Relaxed surfaces of YBiO3 (R-3)

Miller indices refer to the conventional cell with roughly a = 5.9 Å, c = 15.9 Å. A slab's termination, or an adsorbate's site, needn't be the most stable one. Unless it was free, the lattice is the bulk crystal's, which may come from another functional.

A (0001) slab with H2O added as an adsorbate (4 Bi, 2 H, 13 O and 4 Y atoms), relaxed in r2SCAN with the first 6 atoms held:
23
Lattice="5.7628 0 0 -2.8814 4.9907 0 0 0 25.5952" pbc="T T F"
Bi -2.881 4.989 6.393
O 1.861 0.018 7.341
O 4.82 1.6 7.344
O 1.968 3.368 7.34
Y 0.001 3.327 8.453
Y 2.883 1.663 8.554
O 0.929 1.659 9.694
O -1.909 3.359 9.687
O 0.988 4.964 9.689
Bi 0.001 0 10.632
Bi 0.005 3.319 12.496
O -0.92 1.655 13.412
O 1.882 3.379 13.466
O -0.925 4.948 13.466
Y 2.878 1.689 14.572
Y -2.832 4.98 14.671
O 0.937 1.687 15.806
O -1.874 3.271 15.8
O 3.891 0.119 15.88
H 4.139 0.533 16.761
Bi -0.143 3.043 16.957
O 4.736 1.325 18.029
H 4.026 1.62 18.608

A (0001) slab with H2O added as an adsorbate (4 Bi, 2 H, 13 O and 4 Y atoms), relaxed in r2SCAN with the first 6 atoms held:
23
Lattice="5.7628 0 0 -2.8814 4.9907 0 0 0 25.5952" pbc="T T F"
Bi -2.881 4.989 6.393
O 1.861 0.018 7.341
O 4.82 1.6 7.344
O 1.968 3.368 7.34
Y 0.001 3.327 8.453
Y 2.883 1.663 8.554
O 0.929 1.661 9.694
O -1.909 3.359 9.691
O 0.984 4.964 9.693
Bi 0.002 0.001 10.633
Bi 0.002 3.324 12.471
O -0.922 1.659 13.4
O 1.894 3.363 13.421
O -0.961 4.957 13.417
Y 2.884 1.665 14.542
Y -2.872 4.987 14.654
O 3.822 0.007 15.814
O 0.95 1.723 15.766
O -1.85 3.3 15.754
Bi -0.02 3.279 16.764
H 4.174 0.771 17.23
O 4.421 1.227 18.088
H 3.603 1.63 18.391

A (0001) slab (4 Bi, 12 O and 4 Y atoms), relaxed in r2SCAN with the first 6 atoms held:
20
Lattice="5.7628 0 0 -2.8814 4.9907 0 0 0 25.5952" pbc="T T F"
Bi -2.881 4.989 6.393
O 1.861 0.018 7.341
O 4.82 1.6 7.344
O 1.968 3.368 7.34
Y 0.001 3.327 8.453
Y 2.883 1.663 8.554
O 0.929 1.661 9.694
O -1.908 3.359 9.69
O 0.985 4.963 9.691
Bi 0.002 0.001 10.632
Bi -0.005 3.315 12.451
O -0.931 1.655 13.391
O 1.894 3.343 13.392
O -0.975 4.947 13.394
Y 2.878 1.651 14.535
Y 2.877 4.979 14.628
O 0.942 1.715 15.741
O -1.863 3.298 15.743
O 0.912 4.939 15.743
Bi -0.002 3.317 16.691
